Relaxed structures from a DFT study of B at the Σ5 (310)[001] symmetric tilt grain boundary in fcc Rh

They can include metastable forms and reference structures, such as a clean host or a free molecule. Learned potentials proposed many of the starting structures, and made any amorphous part.

A periodic cell (BRh152), relaxed in r2SCAN with the first 24 atoms held:
153
Lattice="7.6012 6.0093 0 -7.6012 6.0093 0 0 0 23.541" pbc="T T T"
Rh -1.9 2.79 0.584
Rh 1.9 2.79 0.584
Rh -1.9 8.799 0.584
Rh 1.9 8.799 0.584
Rh 0 0.885 0.99
Rh -3.801 6.894 0.99
Rh 0 6.894 0.99
Rh 3.801 6.894 0.99
Rh -5.701 5.105 1.767
Rh -1.9 5.105 1.767
Rh 1.9 5.105 1.767
Rh 5.701 5.105 1.767
Rh -1.9 2.1 21.774
Rh 1.9 2.1 21.774
Rh -1.9 8.109 21.774
Rh 1.9 8.109 21.774
Rh -3.8 3.89 22.551
Rh 0 3.889 22.551
Rh 3.8 3.89 22.551
Rh 0 9.899 22.551
Rh -5.701 5.795 22.957
Rh -1.9 5.795 22.957
Rh 1.9 5.794 22.957
Rh 5.701 5.795 22.957
Rh -3.802 3.301 2.264
Rh -0.001 3.302 2.259
Rh 3.802 3.301 2.26
Rh 0.001 9.31 2.264
Rh -1.9 1.504 2.848
Rh 1.902 1.505 2.849
Rh -1.899 7.513 2.847
Rh 1.902 7.516 2.842
Rh -3.801 5.697 3.477
Rh -0.002 5.707 3.474
Rh 3.801 5.707 3.473
Rh -0.002 11.707 3.477
Rh -1.906 3.897 4.103
Rh 1.899 3.912 4.092
Rh -1.897 9.907 4.103
Rh 1.899 9.902 4.105
Rh -0.015 2.099 4.677
Rh -3.787 8.108 4.676
Rh 0 8.115 4.684
Rh 3.8 8.115 4.684
Rh 1.899 6.329 5.244
Rh -5.702 6.3 5.255
Rh -1.902 6.323 5.256
Rh 5.701 6.322 5.256
Rh -3.805 4.51 5.883
Rh -0.017 4.53 5.863
Rh 3.814 4.53 5.862
Rh 0 10.519 5.883
Rh 1.898 2.664 6.377
Rh -1.909 2.707 6.497
Rh -1.898 8.715 6.497
Rh 1.897 8.717 6.507
Rh -0.019 0.895 7.08
Rh -3.791 6.905 7.08
Rh -0.015 6.935 7.083
Rh 3.808 6.936 7.083
Rh 1.897 5.24 7.643
Rh -5.704 5.122 7.66
Rh -1.905 5.141 7.666
Rh 5.698 5.142 7.666
Rh -3.801 3.331 8.294
Rh -0.123 3.326 8.308
B 1.899 3.313 8.274
Rh 3.918 3.325 8.308
Rh -0.005 9.34 8.293
Rh -1.907 1.508 8.935
Rh -1.904 7.517 8.935
Rh 1.896 7.547 8.926
Rh -5.706 7.417 8.971
Rh -3.796 5.72 9.526
Rh -0.015 5.765 9.53
Rh 3.808 5.763 9.53
Rh -0.013 11.729 9.526
Rh -1.92 3.932 10.04
Rh -1.888 9.941 10.039
Rh 1.896 9.932 10.014
Rh 1.889 4.012 10.17
Rh -0.023 2.112 10.842
Rh -3.784 8.123 10.84
Rh -0.011 8.167 10.794
Rh 3.805 8.167 10.794
Rh -5.706 6.213 11.234
Rh -1.902 6.239 11.213
Rh 5.694 6.238 11.213
Rh 1.897 6.321 11.213
Rh -1.908 3.205 12.383
Rh 1.898 3.155 12.424
Rh -1.899 9.214 12.383
Rh 1.897 9.214 12.37
Rh -3.804 5.102 12.781
Rh 0.012 5.092 12.75
Rh 3.776 5.092 12.75
Rh -0.01 11.112 12.781
Rh -5.705 6.87 13.589
Rh -1.898 6.893 13.563
Rh 1.895 6.898 13.573
Rh 5.69 6.893 13.563
Rh -0.011 2.681 14.069
Rh -3.796 8.69 14.069
Rh -0.002 8.7 14.062
Rh 3.795 8.7 14.062
Rh -1.899 4.487 14.641
Rh 1.895 4.484 14.644
Rh -1.911 10.496 14.64
Rh 1.896 10.487 14.648
Rh -0.009 0.288 15.277
Rh -3.797 6.298 15.277
Rh -0.002 6.301 15.27
Rh 3.796 6.301 15.27
Rh -1.905 2.098 15.901
Rh 1.899 2.099 15.904
Rh -1.898 8.108 15.901
Rh 1.9 8.108 15.903
Rh -3.801 3.896 16.474
Rh -0.003 3.896 16.474
Rh 3.799 3.896 16.474
Rh -0.004 9.905 16.474
Rh -5.704 5.687 17.05
Rh -1.901 5.687 17.05
Rh 1.897 5.686 17.048
Rh 5.695 5.687 17.05
Rh -0.004 1.49 17.67
Rh -3.801 7.499 17.671
Rh -0.001 7.498 17.671
Rh 3.797 7.498 17.671
Rh -1.902 3.301 18.291
Rh 1.899 3.3 18.291
Rh -1.902 9.311 18.291
Rh 1.899 9.311 18.29
Rh -3.803 5.094 18.866
Rh -0.001 5.093 18.867
Rh 3.797 5.093 18.867
Rh -0.002 11.103 18.866
Rh -5.705 6.89 19.44
Rh -1.903 6.89 19.44
Rh 1.897 6.89 19.44
Rh 5.697 6.889 19.44
Rh -0.002 2.687 20.066
Rh -3.802 8.696 20.067
Rh -0.002 8.697 20.065
Rh 3.799 8.697 20.066
Rh -1.9 4.504 20.694
Rh 1.9 4.504 20.695
Rh -1.901 10.513 20.695
Rh 1.9 10.513 20.695
Rh -0.001 0.292 21.279
Rh -3.801 6.301 21.279
Rh 0 6.301 21.279
Rh 3.8 6.301 21.279

A periodic cell (BRh151), relaxed in r2SCAN with the first 24 atoms held:
152
Lattice="7.6012 6.0093 0 -7.6012 6.0093 0 0 0 23.541" pbc="T T T"
Rh -1.9 2.79 0.584
Rh 1.9 2.79 0.584
Rh -1.9 8.799 0.584
Rh 1.9 8.799 0.584
Rh 0 0.885 0.99
Rh -3.801 6.894 0.99
Rh 0 6.894 0.99
Rh 3.801 6.894 0.99
Rh -5.701 5.105 1.767
Rh -1.9 5.105 1.767
Rh 1.9 5.105 1.767
Rh 5.701 5.105 1.767
Rh -1.9 2.1 21.774
Rh 1.9 2.1 21.774
Rh -1.9 8.109 21.774
Rh 1.9 8.109 21.774
Rh -3.8 3.89 22.551
Rh 0 3.889 22.551
Rh 3.8 3.89 22.551
Rh 0 9.899 22.551
Rh -5.701 5.795 22.957
Rh -1.9 5.795 22.957
Rh 1.9 5.794 22.957
Rh 5.701 5.795 22.957
Rh -3.8 3.292 2.271
Rh 0 3.292 2.271
Rh 3.8 3.287 2.277
Rh 0.001 9.296 2.278
Rh -5.699 7.504 2.857
Rh -1.899 7.505 2.863
Rh 1.902 7.503 2.857
Rh 5.702 7.505 2.856
Rh -3.799 5.684 3.49
Rh -0.003 5.684 3.491
Rh 3.798 5.683 3.493
Rh 0 11.692 3.492
Rh -1.901 3.879 4.118
Rh 1.895 3.878 4.118
Rh -1.901 9.886 4.127
Rh 1.904 9.887 4.118
Rh 0 2.079 4.693
Rh -3.802 8.086 4.702
Rh 0 8.085 4.703
Rh 3.799 8.089 4.692
Rh -5.694 6.296 5.271
Rh -1.901 6.293 5.283
Rh 1.891 6.296 5.272
Rh 5.699 6.297 5.264
Rh -3.797 4.481 5.901
Rh -0.007 4.481 5.901
Rh 3.781 4.484 5.899
Rh 0.014 10.493 5.898
Rh -1.903 2.669 6.517
Rh 1.9 2.657 6.523
Rh -1.903 8.678 6.52
Rh 1.895 8.667 6.523
Rh 0.002 0.877 7.089
Rh -3.787 6.878 7.132
Rh -0.021 6.878 7.133
Rh 3.79 6.886 7.088
Rh -5.686 5.084 7.677
Rh -1.903 5.08 7.707
Rh 1.877 5.085 7.679
Rh 5.696 5.092 7.653
Rh -3.8 3.272 8.308
Rh -0.008 3.272 8.309
Rh 3.798 3.272 8.287
Rh -0.004 9.282 8.285
Rh -5.686 7.456 8.941
Rh 1.874 7.456 8.942
Rh 5.696 7.472 8.93
Rh -1.906 7.413 9.022
Rh 3.81 5.662 9.481
Rh -0.017 11.671 9.482
Rh -3.78 5.616 9.602
Rh -0.032 5.615 9.608
Rh 1.914 3.843 9.994
Rh -1.906 3.864 10.021
Rh -1.904 9.877 9.974
Rh 1.878 9.852 9.993
Rh 0.011 2.057 10.816
Rh 3.785 8.068 10.816
Rh -3.856 7.971 10.954
Rh 0.05 7.973 10.956
Rh -5.754 6.138 11.18
Rh 1.946 6.138 11.18
Rh 5.697 6.176 11.191
B -1.903 7.458 11.176
Rh -1.904 3.24 12.346
Rh -1.903 9.397 12.348
Rh 1.888 3.274 12.354
Rh 1.907 9.285 12.354
Rh -3.804 5.138 12.687
Rh -0.006 5.133 12.689
Rh 3.786 5.185 12.809
Rh 0.002 11.195 12.809
Rh -1.903 6.928 13.222
Rh 5.698 6.943 13.535
Rh -5.703 6.966 13.511
Rh 1.896 6.966 13.509
Rh -0.009 2.749 14.024
Rh -3.802 8.778 14.025
Rh -0.004 8.778 14.025
Rh 3.803 8.759 14.023
Rh -5.681 4.558 14.609
Rh -1.904 4.576 14.563
Rh 1.874 4.559 14.609
Rh 5.697 4.556 14.665
Rh -3.776 6.364 15.178
Rh -0.028 6.364 15.179
Rh 0.006 0.356 15.255
Rh 3.791 6.365 15.254
Rh -1.901 8.145 15.82
Rh -1.901 2.161 15.868
Rh 1.908 2.15 15.861
Rh 1.891 8.159 15.861
Rh -3.795 3.949 16.437
Rh -0.009 3.95 16.437
Rh 3.786 3.942 16.438
Rh 0.011 9.952 16.439
Rh -5.692 5.737 17.022
Rh -1.903 5.738 16.996
Rh 1.887 5.737 17.021
Rh 5.698 5.741 17.039
Rh 0.001 1.535 17.648
Rh -3.799 7.533 17.629
Rh -0.007 7.533 17.629
Rh 3.796 7.545 17.647
Rh -1.901 9.337 18.245
Rh -1.902 3.338 18.268
Rh 1.895 3.334 18.266
Rh 1.902 9.344 18.266
Rh -3.798 5.123 18.842
Rh -0.006 5.123 18.842
Rh 3.791 5.124 18.84
Rh 0.005 11.134 18.841
Rh -5.701 6.916 19.423
Rh -1.904 6.915 19.414
Rh 1.894 6.916 19.423
Rh 5.697 6.916 19.425
Rh -3.802 8.714 20.046
Rh -0.002 8.714 20.047
Rh -0.002 2.708 20.056
Rh 3.799 8.717 20.057
Rh -5.7 4.517 20.682
Rh -1.9 4.518 20.683
Rh 1.899 4.518 20.681
Rh 5.7 4.513 20.667
Rh -0.001 0.3 21.268
Rh -3.801 6.312 21.268
Rh -0.001 6.312 21.267
Rh 3.8 6.309 21.268

A slab (BRh152), relaxed in r2SCAN with the first 24 atoms held:
153
Lattice="7.6012 6.0093 0 -7.6012 6.0093 0 0 0 35.29" pbc="T T F"
Rh -1.902 2.07 15.888
Rh 1.899 2.069 15.888
Rh -1.902 8.079 15.888
Rh 1.899 8.079 15.888
Rh -3.802 3.863 16.633
Rh -0.002 3.863 16.633
Rh 3.799 3.863 16.633
Rh -0.002 9.872 16.633
Rh -5.702 5.768 17.058
Rh -1.902 5.768 17.058
Rh 1.899 5.768 17.058
Rh 5.699 5.768 17.058
Rh -1.902 2.848 18.229
Rh 1.899 2.848 18.229
Rh -1.902 8.857 18.229
Rh 1.899 8.857 18.229
Rh -0.002 0.94 18.611
Rh -3.802 6.949 18.611
Rh -0.002 6.949 18.611
Rh 3.799 6.949 18.611
Rh -5.702 5.164 19.42
Rh -1.902 5.164 19.42
Rh 1.899 5.164 19.42
Rh 5.699 5.164 19.42
Rh 1.895 3.173 6.394
Rh -1.929 3.275 6.49
Rh -1.882 9.284 6.49
Rh 1.894 9.364 6.48
B 1.894 5.175 6.585
Rh -0.109 5.071 6.95
Rh 3.898 5.07 6.95
Rh -3.798 5.061 7.054
Rh -0.014 11.07 7.053
Rh 1.896 6.961 7.52
Rh -5.706 6.83 7.608
Rh -1.917 6.871 7.583
Rh 5.707 6.871 7.583
Rh -0.008 2.638 8.104
Rh -3.804 8.647 8.104
Rh -0.004 8.665 8.133
Rh 3.794 8.665 8.133
Rh 1.895 4.484 8.749
Rh -1.909 4.483 8.776
Rh -1.903 10.493 8.777
Rh 1.895 10.486 8.78
Rh -0.004 0.299 9.376
Rh -3.805 6.308 9.376
Rh -0.012 6.315 9.361
Rh 3.804 6.316 9.361
Rh -1.9 2.078 9.949
Rh 1.897 2.081 9.937
Rh -1.908 8.088 9.948
Rh 1.897 8.082 9.963
Rh 0.001 3.882 10.537
Rh 3.791 3.882 10.537
Rh -3.81 3.881 10.569
Rh 0.001 9.89 10.569
Rh -5.705 5.677 11.15
Rh -1.9 5.671 11.142
Rh 1.896 5.671 11.12
Rh 5.695 5.672 11.143
Rh -0.003 1.473 11.764
Rh -3.804 7.482 11.765
Rh -0.005 7.479 11.761
Rh 3.799 7.479 11.762
Rh -1.898 3.264 12.362
Rh 1.898 3.263 12.36
Rh -1.908 9.273 12.362
Rh 1.898 9.278 12.372
Rh 0 5.065 12.948
Rh 3.795 5.065 12.948
Rh -3.799 5.071 12.955
Rh -0.007 11.08 12.955
Rh -5.705 6.869 13.546
Rh -1.903 6.869 13.544
Rh 1.896 6.864 13.536
Rh 5.697 6.869 13.543
Rh -0.001 2.662 14.163
Rh -3.804 8.672 14.164
Rh -0.003 8.67 14.161
Rh 3.799 8.67 14.161
Rh -1.901 4.473 14.78
Rh 1.899 4.474 14.778
Rh -1.902 10.482 14.78
Rh 1.899 10.482 14.779
Rh -0.002 0.262 15.374
Rh -3.802 6.271 15.374
Rh -0.001 6.27 15.37
Rh 3.799 6.27 15.369
Rh -3.802 3.354 19.917
Rh -0.001 3.355 19.916
Rh 3.8 3.355 19.916
Rh -0.001 9.364 19.916
Rh -1.902 1.558 20.497
Rh 1.899 1.558 20.497
Rh -1.902 7.568 20.497
Rh 1.899 7.568 20.497
Rh -3.804 5.757 21.127
Rh -0.003 5.757 21.127
Rh 3.798 5.757 21.127
Rh -0.003 11.766 21.127
Rh -1.904 3.951 21.747
Rh 1.897 3.951 21.747
Rh -1.904 9.96 21.747
Rh 1.897 9.96 21.747
Rh -0.003 2.15 22.332
Rh -3.803 8.159 22.333
Rh -0.003 8.159 22.333
Rh 3.798 8.159 22.333
Rh -5.703 6.358 22.925
Rh -1.903 6.358 22.925
Rh 1.898 6.358 22.925
Rh 5.699 6.358 22.925
Rh -3.804 4.564 23.526
Rh -0.003 4.564 23.526
Rh 3.797 4.564 23.526
Rh -0.003 10.573 23.526
Rh -1.903 2.756 24.145
Rh 1.897 2.756 24.145
Rh -1.904 8.766 24.145
Rh 1.897 8.766 24.145
Rh -0.004 0.965 24.73
Rh -3.805 6.974 24.73
Rh -0.004 6.974 24.73
Rh 3.796 6.974 24.73
Rh -5.705 5.169 25.34
Rh -1.904 5.169 25.34
Rh 1.897 5.169 25.34
Rh 5.697 5.169 25.34
Rh -3.805 3.394 25.921
Rh -0.004 3.394 25.921
Rh 3.796 3.394 25.921
Rh -0.004 9.403 25.921
Rh -1.906 1.576 26.528
Rh 1.895 1.576 26.528
Rh -1.906 7.586 26.528
Rh 1.895 7.586 26.528
Rh -3.806 5.744 27.167
Rh -0.006 5.744 27.167
Rh 3.795 5.744 27.167
Rh -0.005 11.753 27.167
Rh -1.905 3.953 27.712
Rh 1.896 3.953 27.712
Rh -1.905 9.962 27.712
Rh 1.896 9.962 27.712
Rh -0.005 2.14 28.243
Rh -3.806 8.149 28.243
Rh -0.005 8.149 28.243
Rh 3.796 8.149 28.243
Rh -5.706 6.384 28.792
Rh -1.905 6.383 28.792
Rh 1.895 6.384 28.792
Rh 5.696 6.384 28.792

A slab (BRh152), relaxed in r2SCAN with the first 24 atoms held:
153
Lattice="7.6012 6.0093 0 -7.6012 6.0093 0 0 0 35.29" pbc="T T F"
Rh -1.902 2.07 15.888
Rh 1.899 2.069 15.888
Rh -1.902 8.079 15.888
Rh 1.899 8.079 15.888
Rh -3.802 3.863 16.633
Rh -0.002 3.863 16.633
Rh 3.799 3.863 16.633
Rh -0.002 9.872 16.633
Rh -5.702 5.768 17.058
Rh -1.902 5.768 17.058
Rh 1.899 5.768 17.058
Rh 5.699 5.768 17.058
Rh -1.902 2.848 18.229
Rh 1.899 2.848 18.229
Rh -1.902 8.857 18.229
Rh 1.899 8.857 18.229
Rh -0.002 0.94 18.611
Rh -3.802 6.949 18.611
Rh -0.002 6.949 18.611
Rh 3.799 6.949 18.611
Rh -5.702 5.164 19.42
Rh -1.902 5.164 19.42
Rh 1.899 5.164 19.42
Rh 5.699 5.164 19.42
Rh -1.919 3.247 6.491
Rh 1.906 3.247 6.49
Rh -1.941 9.357 6.464
Rh 1.929 9.357 6.463
Rh -0.006 4.974 6.926
Rh -3.812 5.042 7.037
Rh 3.802 5.043 7.037
Rh -0.006 11.101 7.031
B -0.007 6.988 7.107
Rh -2.009 6.879 7.473
Rh 1.995 6.878 7.474
Rh -5.698 6.865 7.576
Rh 5.687 6.866 7.575
Rh -0.005 2.626 8.139
Rh -3.801 8.665 8.131
Rh 3.788 8.663 8.131
Rh -0.005 8.753 8.12
Rh -1.907 4.48 8.747
Rh 1.894 4.48 8.746
Rh -1.907 10.506 8.767
Rh 1.897 10.506 8.766
Rh -0.004 0.289 9.376
Rh -3.804 6.306 9.376
Rh -0.005 6.3 9.351
Rh 3.794 6.306 9.376
Rh -1.905 2.076 9.946
Rh 1.897 2.076 9.946
Rh -1.911 8.09 9.953
Rh 1.903 8.091 9.952
Rh -0.004 3.885 10.542
Rh -3.802 3.885 10.557
Rh 3.793 3.885 10.557
Rh -0.005 9.893 10.576
Rh -1.897 5.676 11.125
Rh 1.89 5.677 11.126
Rh -5.708 5.676 11.151
Rh 5.701 5.676 11.151
Rh -0.005 7.481 11.748
Rh -0.004 1.476 11.764
Rh -3.803 7.48 11.761
Rh 3.796 7.481 11.761
Rh -1.903 3.265 12.36
Rh 1.897 3.265 12.361
Rh -1.904 9.275 12.362
Rh 1.899 9.275 12.363
Rh -3.799 5.07 12.949
Rh -0.004 5.067 12.947
Rh 3.792 5.07 12.949
Rh -0.003 11.086 12.962
Rh -5.702 6.872 13.546
Rh -1.903 6.868 13.542
Rh 1.894 6.867 13.542
Rh 5.695 6.871 13.545
Rh -0.003 2.663 14.163
Rh -3.804 8.673 14.161
Rh -0.003 8.669 14.158
Rh 3.798 8.673 14.16
Rh -1.901 4.474 14.779
Rh 1.898 4.474 14.78
Rh -1.903 10.482 14.777
Rh 1.9 10.482 14.777
Rh -0.001 0.262 15.373
Rh -3.801 6.271 15.371
Rh -0.002 6.271 15.37
Rh 3.798 6.271 15.372
Rh -3.802 3.355 19.917
Rh -0.001 3.355 19.916
Rh 3.8 3.355 19.917
Rh -0.001 9.364 19.917
Rh -1.902 1.558 20.497
Rh 1.899 1.558 20.497
Rh -1.902 7.568 20.497
Rh 1.899 7.568 20.497
Rh -3.804 5.757 21.127
Rh -0.003 5.757 21.127
Rh 3.798 5.757 21.127
Rh -0.003 11.766 21.127
Rh -1.904 3.951 21.747
Rh 1.897 3.951 21.747
Rh -1.904 9.96 21.747
Rh 1.897 9.96 21.747
Rh -0.003 2.15 22.333
Rh -3.803 8.159 22.333
Rh -0.003 8.159 22.333
Rh 3.798 8.159 22.333
Rh -5.703 6.358 22.925
Rh -1.903 6.358 22.925
Rh 1.898 6.358 22.925
Rh 5.698 6.358 22.925
Rh -3.804 4.564 23.526
Rh -0.003 4.564 23.526
Rh 3.797 4.564 23.526
Rh -0.003 10.573 23.526
Rh -1.903 2.756 24.146
Rh 1.897 2.756 24.146
Rh -1.903 8.766 24.146
Rh 1.897 8.766 24.146
Rh -0.004 0.965 24.731
Rh -3.805 6.974 24.731
Rh -0.004 6.974 24.731
Rh 3.796 6.974 24.731
Rh -5.704 5.169 25.34
Rh -1.904 5.169 25.34
Rh 1.897 5.169 25.34
Rh 5.697 5.169 25.34
Rh -3.805 3.394 25.921
Rh -0.004 3.394 25.921
Rh 3.797 3.394 25.921
Rh -0.004 9.403 25.921
Rh -1.905 1.576 26.528
Rh 1.895 1.576 26.528
Rh -1.905 7.585 26.528
Rh 1.895 7.585 26.528
Rh -3.806 5.744 27.167
Rh -0.006 5.744 27.167
Rh 3.795 5.744 27.167
Rh -0.005 11.753 27.167
Rh -1.905 3.953 27.713
Rh 1.896 3.953 27.713
Rh -1.905 9.962 27.713
Rh 1.896 9.962 27.713
Rh -0.005 2.14 28.244
Rh -3.806 8.149 28.244
Rh -0.005 8.149 28.244
Rh 3.796 8.149 28.244
Rh -5.706 6.384 28.792
Rh -1.905 6.384 28.792
Rh 1.895 6.384 28.792
Rh 5.696 6.384 28.792

A slab (BRh151), relaxed in r2SCAN with the first 24 atoms held:
152
Lattice="7.6012 6.0093 0 -7.6012 6.0093 0 0 0 35.29" pbc="T T F"
Rh -1.902 2.07 15.888
Rh 1.899 2.069 15.888
Rh -1.902 8.079 15.888
Rh 1.899 8.079 15.888
Rh -3.802 3.863 16.633
Rh -0.002 3.863 16.633
Rh 3.799 3.863 16.633
Rh -0.002 9.872 16.633
Rh -5.702 5.768 17.058
Rh -1.902 5.768 17.058
Rh 1.899 5.768 17.058
Rh 5.699 5.768 17.058
Rh -1.902 2.848 18.229
Rh 1.899 2.848 18.229
Rh -1.902 8.857 18.229
Rh 1.899 8.857 18.229
Rh -0.002 0.94 18.611
Rh -3.802 6.949 18.611
Rh -0.002 6.949 18.611
Rh 3.799 6.949 18.611
Rh -5.702 5.164 19.42
Rh -1.902 5.164 19.42
Rh 1.899 5.164 19.42
Rh 5.699 5.164 19.42
Rh -1.905 3.29 6.495
Rh 1.895 3.29 6.495
Rh -1.905 9.3 6.495
Rh 1.895 9.3 6.495
Rh -3.805 5.056 7.043
Rh -0.005 5.056 7.043
Rh 3.796 5.056 7.043
Rh -0.005 11.065 7.043
Rh -5.705 6.869 7.573
Rh -1.904 6.869 7.573
Rh 1.896 6.869 7.573
Rh 5.697 6.869 7.573
Rh -0.005 2.651 8.12
Rh -3.806 8.66 8.12
Rh -0.005 8.66 8.12
Rh 3.795 8.66 8.12
Rh -1.906 4.493 8.759
Rh 1.895 4.493 8.759
Rh -1.905 10.502 8.759
Rh 1.895 10.502 8.759
Rh -0.004 0.301 9.365
Rh -3.804 6.311 9.365
Rh -0.004 6.311 9.365
Rh 3.797 6.311 9.365
Rh -1.904 2.076 9.947
Rh 1.897 2.076 9.947
Rh -1.904 8.086 9.947
Rh 1.897 8.086 9.947
Rh -3.804 3.881 10.556
Rh -0.004 3.881 10.556
Rh 3.797 3.881 10.556
Rh -0.004 9.891 10.556
Rh -5.704 5.674 11.141
Rh -1.903 5.674 11.141
Rh 1.897 5.674 11.141
Rh 5.698 5.674 11.141
Rh -0.003 1.471 11.762
Rh -3.804 7.481 11.762
Rh -0.003 7.481 11.762
Rh 3.797 7.481 11.762
Rh -1.902 3.264 12.361
Rh 1.898 3.264 12.361
Rh -1.903 9.273 12.361
Rh 1.898 9.273 12.361
Rh -3.803 5.068 12.951
Rh -0.003 5.068 12.951
Rh 3.798 5.068 12.951
Rh -0.003 11.077 12.951
Rh -5.704 6.868 13.543
Rh -1.904 6.868 13.543
Rh 1.897 6.868 13.543
Rh 5.698 6.868 13.543
Rh -0.003 2.662 14.161
Rh -3.803 8.671 14.162
Rh -0.003 8.671 14.162
Rh 3.798 8.671 14.161
Rh -1.902 4.473 14.779
Rh 1.899 4.473 14.779
Rh -1.902 10.483 14.779
Rh 1.899 10.483 14.779
Rh -0.001 0.261 15.372
Rh -3.802 6.271 15.372
Rh -0.001 6.271 15.372
Rh 3.799 6.271 15.371
Rh -3.802 3.358 19.916
Rh -0.001 3.358 19.915
Rh 3.798 3.354 19.918
Rh 0.001 9.364 19.918
Rh -1.902 1.56 20.497
Rh 1.899 1.56 20.496
Rh -1.901 7.571 20.499
Rh 1.899 7.569 20.496
Rh -3.801 5.76 21.125
Rh -0.005 5.76 21.126
Rh 3.797 5.76 21.124
Rh -0.003 11.77 21.123
Rh -1.904 3.954 21.746
Rh 1.893 3.954 21.748
Rh 1.901 9.963 21.748
Rh -1.904 9.965 21.757
Rh -0.002 2.155 22.33
Rh -3.804 8.163 22.335
Rh -0.001 8.164 22.334
Rh 3.797 8.164 22.33
Rh -5.7 6.365 22.92
Rh -1.904 6.363 22.933
Rh 1.894 6.365 22.921
Rh 5.698 6.363 22.921
Rh -3.798 4.571 23.534
Rh -0.01 4.572 23.535
Rh 3.791 4.569 23.531
Rh 0.003 10.579 23.53
Rh -1.903 2.767 24.147
Rh 1.896 2.761 24.15
Rh -1.904 8.771 24.128
Rh 1.898 8.771 24.151
Rh -0.002 0.972 24.726
Rh -3.806 6.981 24.729
Rh -0.004 6.982 24.729
Rh 3.795 6.982 24.726
Rh -5.707 5.174 25.317
Rh 1.9 5.174 25.318
Rh 5.697 5.17 25.33
Rh -1.904 5.181 25.361
Rh -3.806 3.394 25.92
Rh -0.004 3.394 25.921
Rh 3.802 3.388 25.926
Rh -0.009 9.398 25.926
Rh -1.904 1.551 26.494
Rh 1.897 1.577 26.522
Rh 1.893 7.584 26.522
Rh -1.905 7.649 26.595
Rh 3.801 5.739 27.153
Rh -3.874 5.761 27.23
Rh 0.059 5.761 27.23
Rh -0.011 11.749 27.152
B -1.907 5.883 27.632
Rh 1.88 3.956 27.711
Rh -1.905 9.976 27.725
Rh 1.91 9.964 27.71
Rh -1.906 3.854 27.776
Rh -0.001 2.13 28.238
Rh 3.79 8.139 28.238
Rh -3.871 8.21 28.269
Rh 0.06 8.213 28.271
Rh -5.762 6.407 28.814
Rh 1.95 6.407 28.814
Rh 5.696 6.395 28.79
